Relaxed structures: R3m GeTe(11-20) on P42/nmc ZrO2(100)

3 cells of GeTe(11-20) on 4 of ZrO2(100), with [1-100] along [010]; the film is strained by −0.6% and −3.2% in the plane and +1.1% along its normal. The learned potential PET-MAD placed the film on the substrate, for up to three pairs of terminations. DFT then relaxed up to 6 Å on each side of the interface, with the rest of the substrate held and the rest of the film rigid, and the same atoms of each slab alone.

The interface (33 Ge, 88 O, 33 Te and 44 Zr atoms), relaxed in r2SCAN+rVV10:
198
Lattice="7.1917 0 0 0 10.4024 0 0 0 56" pbc="T T F"
O 1.797 0.977 7.045
O 5.393 0.977 7.045
O 1.797 6.178 7.045
O 5.393 6.178 7.045
O 1.797 3.429 7.1
O 5.393 3.429 7.1
O 1.797 8.63 7.1
O 5.393 8.63 7.1
Zr 0 2.107 7.384
Zr 3.595 2.107 7.384
Zr 0 7.309 7.384
Zr 3.595 7.309 7.384
Zr 1.799 4.759 8.65
Zr 5.394 4.759 8.65
Zr 1.799 9.96 8.65
Zr 5.394 9.96 8.65
O 0.001 0.749 8.904
O 3.597 0.749 8.904
O 3.594 3.389 8.937
O 7.19 3.389 8.937
O 0.001 5.95 8.904
O 3.597 5.95 8.904
O 3.594 8.59 8.937
O 7.19 8.59 8.937
O 1.795 4.185 10.714
O 5.391 4.185 10.714
O 1.795 9.386 10.714
O 5.391 9.386 10.714
O 1.799 1.598 10.868
O 5.394 1.598 10.868
Zr 0.003 2.546 10.871
Zr 3.599 2.546 10.871
O 1.799 6.799 10.868
O 5.394 6.799 10.868
Zr 0.003 7.747 10.871
Zr 3.599 7.747 10.871
Zr 1.798 0 12.556
Zr 5.394 0 12.556
O 0 1.041 12.556
O 3.596 1.041 12.556
O 0 3.642 12.556
O 3.596 3.642 12.556
Zr 1.798 5.201 12.556
Zr 5.394 5.201 12.556
O 0 6.242 12.556
O 3.596 6.242 12.556
O 0 8.843 12.556
O 3.596 8.843 12.556
O 1.798 1.56 14.354
O 5.394 1.56 14.354
Zr 0 2.601 14.354
Zr 3.596 2.601 14.354
O 1.798 4.16 14.354
O 5.394 4.16 14.354
O 1.798 6.761 14.354
O 5.394 6.761 14.354
Zr 0 7.802 14.354
Zr 3.596 7.802 14.354
O 1.798 9.361 14.354
O 5.394 9.361 14.354
Zr 1.798 0 16.151
Zr 5.394 0 16.151
O 0 1.041 16.151
O 3.596 1.041 16.151
O 0 3.642 16.151
O 3.596 3.642 16.151
Zr 1.798 5.201 16.151
Zr 5.394 5.201 16.151
O 0 6.242 16.151
O 3.596 6.242 16.151
O 0 8.843 16.151
O 3.596 8.843 16.151
O 1.798 1.56 17.949
O 5.394 1.56 17.949
Zr 0 2.601 17.949
Zr 3.596 2.601 17.949
O 1.798 4.16 17.949
O 5.394 4.16 17.949
O 1.798 6.761 17.949
O 5.394 6.761 17.949
Zr 0 7.802 17.949
Zr 3.596 7.802 17.949
O 1.798 9.361 17.949
O 5.394 9.361 17.949
Zr 1.798 0 19.747
Zr 5.394 0 19.747
O 0 1.041 19.747
O 3.596 1.041 19.747
O 0 3.642 19.747
O 3.596 3.642 19.747
Zr 1.798 5.201 19.747
Zr 5.394 5.201 19.747
O 0 6.242 19.747
O 3.596 6.242 19.747
O 0 8.843 19.747
O 3.596 8.843 19.747
O 1.803 1.597 21.442
O 5.399 1.572 21.489
Zr 3.6 2.539 21.465
Zr 0.014 2.569 21.501
O 5.43 4.172 21.54
O 5.38 6.754 21.542
Zr 0.003 7.781 21.499
Zr 3.594 7.802 21.492
O 1.788 9.379 21.54
O 1.728 4.196 21.579
O 1.813 6.779 21.582
O 5.408 9.363 21.566
O 0.053 0.945 23.309
O 3.577 0.959 23.326
O 3.642 3.587 23.25
O 0.05 8.783 23.346
O 3.552 8.794 23.32
O 7.092 3.577 23.4
Zr 5.388 5.03 23.393
O 7.117 6.184 23.412
Zr 1.8 5.05 23.535
O 3.676 6.19 23.522
Zr 1.81 10.169 23.531
Zr 5.413 10.241 23.511
Zr 3.553 2.372 24.899
O 5.435 1.393 25.023
Zr 0.114 2.339 24.984
O 1.867 3.713 25.029
Zr 0.047 7.632 25.021
Zr 3.549 7.66 25.04
O 1.754 6.46 25.117
O 5.367 8.912 25.054
O 1.795 1.21 25.161
O 1.841 8.942 25.179
O 5.12 3.938 25.25
O 5.52 6.448 25.58
Ge 5.126 5.02 26.802
Te 0.241 3.615 27.793
Te 5.143 0.152 27.944
Ge 3.071 1.863 28.028
Te 2.898 7.166 28.033
Ge 0.605 8.518 27.997
Te 1.559 0.23 29.66
Ge 6.365 1.821 29.726
Ge 1.61 5.129 29.899
Te 6.415 7.16 29.873
Ge 4.148 8.797 29.864
Te 3.917 3.602 29.978
Te 2.705 7.046 32.046
Te 5.121 0.161 32.098
Ge 2.876 1.695 32.068
Te 0.314 3.609 32.052
Ge 5.22 5.095 32.15
Ge 0.407 8.527 32.075
Te 1.507 0.149 34.126
Ge 6.335 1.61 34.119
Te 3.905 3.617 34.126
Ge 1.54 5.077 34.119
Te 6.302 7.084 34.126
Ge 3.937 8.545 34.119
Te 5.103 0.149 36.236
Ge 2.739 1.61 36.23
Te 0.309 3.617 36.236
Ge 5.136 5.077 36.23
Te 2.706 7.084 36.236
Ge 0.342 8.545 36.23
Te 1.507 0.149 38.346
Ge 6.335 1.61 38.34
Te 3.905 3.617 38.346
Ge 1.54 5.077 38.34
Te 6.302 7.084 38.346
Ge 3.937 8.545 38.34
Te 5.103 0.149 40.456
Ge 2.739 1.61 40.45
Te 0.309 3.617 40.456
Ge 5.136 5.077 40.45
Te 2.706 7.084 40.456
Ge 0.342 8.545 40.45
Te 1.507 0.149 42.567
Ge 6.335 1.61 42.56
Te 3.905 3.617 42.567
Ge 1.54 5.077 42.56
Te 6.302 7.084 42.567
Ge 3.937 8.545 42.56
Ge 2.844 1.632 44.534
Ge 5.242 5.1 44.534
Ge 0.447 8.567 44.534
Te 5.113 0.144 44.624
Te 0.318 3.612 44.624
Te 2.716 7.079 44.624
Te 1.529 0.185 46.789
Te 3.926 3.652 46.789
Te 6.323 7.12 46.789
Ge 6.374 1.778 47.018
Ge 1.58 5.246 47.018
Ge 3.977 8.713 47.018
Ge 2.902 1.755 48.625
Ge 5.299 5.222 48.625
Ge 0.505 8.689 48.625
Te 5.098 0.187 48.919
Te 0.303 3.655 48.919
Te 2.7 7.122 48.919

The strained slab of R3m GeTe(11-20) alone (33 Ge and 33 Te atoms), relaxed in r2SCAN+rVV10:
66
Lattice="7.1917 0 0 0 10.4024 0 0 0 34.56" pbc="T T F"
Te 5.066 0.236 6.74
Te 0.272 3.704 6.738
Te 2.67 7.17 6.737
Ge 2.899 1.791 6.992
Ge 5.296 5.259 6.99
Ge 0.502 8.725 6.992
Ge 6.344 1.82 8.62
Ge 1.549 5.287 8.619
Ge 3.946 8.752 8.62
Te 1.5 0.242 8.827
Te 3.898 3.71 8.827
Te 6.295 7.176 8.827
Te 5.082 0.188 10.986
Te 0.287 3.655 10.985
Te 2.685 7.123 10.986
Ge 2.82 1.655 11.092
Ge 5.217 5.122 11.092
Ge 0.423 8.589 11.092
Te 1.474 0.187 13.06
Ge 6.301 1.648 13.054
Te 3.871 3.655 13.06
Ge 1.506 5.115 13.054
Te 6.268 7.122 13.06
Ge 3.904 8.583 13.054
Te 5.07 0.187 15.17
Ge 2.705 1.648 15.164
Te 0.275 3.655 15.17
Ge 5.102 5.115 15.164
Te 2.672 7.122 15.17
Ge 0.308 8.583 15.164
Te 1.474 0.187 17.281
Ge 6.301 1.648 17.274
Te 3.871 3.655 17.281
Ge 1.506 5.115 17.274
Te 6.268 7.122 17.281
Ge 3.904 8.583 17.274
Te 5.07 0.187 19.391
Ge 2.705 1.648 19.384
Te 0.275 3.655 19.391
Ge 5.102 5.115 19.384
Te 2.672 7.122 19.391
Ge 0.308 8.583 19.384
Te 1.474 0.187 21.501
Ge 6.301 1.648 21.495
Te 3.871 3.655 21.501
Ge 1.506 5.115 21.495
Te 6.268 7.122 21.501
Ge 3.904 8.583 21.495
Ge 2.811 1.67 23.469
Ge 5.208 5.138 23.469
Ge 0.413 8.605 23.469
Te 5.079 0.182 23.559
Te 0.285 3.65 23.559
Te 2.682 7.117 23.559
Te 1.496 0.223 25.724
Te 3.893 3.69 25.724
Te 6.29 7.158 25.724
Ge 6.34 1.816 25.953
Ge 1.546 5.284 25.953
Ge 3.943 8.751 25.953
Ge 2.868 1.792 27.559
Ge 5.266 5.26 27.559
Ge 0.471 8.727 27.559
Te 5.064 0.225 27.854
Te 0.27 3.693 27.854
Te 2.667 7.16 27.854
